Relaxed structures: Hg0.5625Zn0.3125Cd0.125S0.125Se0.875/Hg0.1875Cd0.8125S on InP(110)

Each layer is strained to the substrate's lattice, and an alloy is one quasirandom cell.

A superlattice of the two layers (Cd30Hg24S36Se28Zn10), relaxed in r2SCAN:
128
Lattice="8.3226 0 0 0 11.77 0 0 0 33.612" pbc="T T T"
Se 1.96 4.59 0.998
Se 6.346 4.57 1.039
Cd 4.161 6.022 0.964
Zn 8.302 6.043 1.013
Hg 8.294 11.758 1.003
Zn 4.154 0.031 1.059
Se 2.194 10.313 1.136
Se 6.101 10.292 1.176
Se 8.309 7.502 3.02
Se 4.207 1.425 3.082
Se 4.161 7.575 3.086
Zn 2.06 8.86 3.107
Se 8.3 1.528 3.152
Hg 2.131 3.058 3.157
Cd 6.229 3.114 3.228
Zn 6.25 8.871 3.184
Hg 4.194 6.045 5.218
Se 2.053 10.122 5.185
Hg 8.28 11.72 5.231
S 6.234 4.508 5.316
Hg 8.254 6.108 5.308
Hg 4.186 11.684 5.277
Se 2.058 4.516 5.352
Se 6.268 10.022 5.354
Se 8.312 1.447 7.404
Hg 6.232 3.081 7.424
Se 4.279 7.48 7.43
Se 4.204 1.341 7.538
Hg 2.136 2.978 7.523
Zn 6.311 8.801 7.509
Hg 2.009 8.854 7.523
S 8.189 7.421 7.556
Zn 8.283 6.101 9.479
Se 6.368 4.593 9.597
Se 1.941 4.652 9.565
Cd 4.174 6.011 9.58
Se 6.119 10.185 9.565
Zn 4.193 11.715 9.555
Hg 8.234 11.761 9.59
Se 2.171 10.341 9.702
Se 4.224 1.426 11.516
Se 8.32 7.528 11.503
Se 8.307 1.5 11.746
Hg 2.126 3.041 11.682
Se 4.162 7.575 11.687
Zn 2.073 8.863 11.651
Zn 6.252 8.864 11.658
Cd 6.251 3.1 11.763
Se 2.064 10.126 13.728
Hg 4.195 11.691 13.701
S 6.247 4.525 13.835
Hg 4.2 6.067 13.845
Hg 8.266 6.126 13.761
Se 6.253 10.004 13.846
Se 2.063 4.521 13.876
Hg 8.271 11.699 13.852
Se 4.21 1.393 15.917
Hg 6.239 3.112 15.932
Se 8.308 1.448 16.001
Hg 2.127 2.993 16.04
S 8.197 7.428 15.992
Zn 6.326 8.811 16.036
Se 4.294 7.45 16.084
Hg 2.024 8.836 16.052
S 6.253 10.135 17.964
S 2.066 4.428 18.145
S 6.258 4.385 18.137
Hg 8.305 5.923 18.063
Cd 4.207 11.657 18.081
Hg 4.175 5.86 18.192
S 2.088 10.262 18.159
Hg 8.278 11.695 18.152
S 4.175 1.398 20.14
Cd 6.255 8.782 20.131
S 0.004 1.431 20.213
Cd 2.096 2.872 20.156
Cd 6.243 2.875 20.176
S 0.008 7.332 20.211
Cd 2.083 8.784 20.218
S 4.169 7.351 20.265
S 2.088 4.347 22.237
S 6.245 4.355 22.247
S 6.243 10.262 22.209
Cd 4.169 11.734 22.248
Cd 0.007 5.81 22.251
Cd 4.164 5.806 22.274
S 2.089 10.273 22.276
Cd 0.002 11.708 22.264
S 0 1.438 24.307
S 4.166 1.415 24.338
Cd 2.088 2.881 24.31
Cd 6.239 2.887 24.318
S 0.001 7.313 24.31
S 4.165 7.329 24.301
Cd 2.079 8.775 24.327
Cd 6.248 8.783 24.282
S 2.08 4.35 26.382
S 6.243 4.348 26.393
Hg 4.163 5.839 26.374
Hg 8.322 5.854 26.424
S 2.098 10.236 26.403
S 6.225 10.227 26.379
Cd 4.165 11.721 26.422
Hg 8.319 11.7 26.374
S 8.32 1.443 28.441
Cd 2.088 2.881 28.447
S 4.161 1.408 28.511
Cd 6.232 2.883 28.462
S 4.162 7.327 28.453
S 8.32 7.308 28.537
Cd 2.076 8.771 28.474
Cd 6.245 8.777 28.465
S 2.083 4.346 30.522
S 6.232 4.346 30.538
Cd 4.158 5.801 30.475
S 2.073 10.274 30.526
S 6.244 10.27 30.531
Cd 8.318 11.721 30.483
Cd 8.318 5.803 30.604
Cd 4.159 11.724 30.61
S 8.317 1.452 32.525
S 4.158 7.378 32.456
Cd 2.091 2.874 32.603
Cd 6.224 2.878 32.621
Cd 2.066 8.795 32.586
Cd 6.248 8.799 32.6
S 8.316 7.315 32.673
S 4.158 1.368 32.752
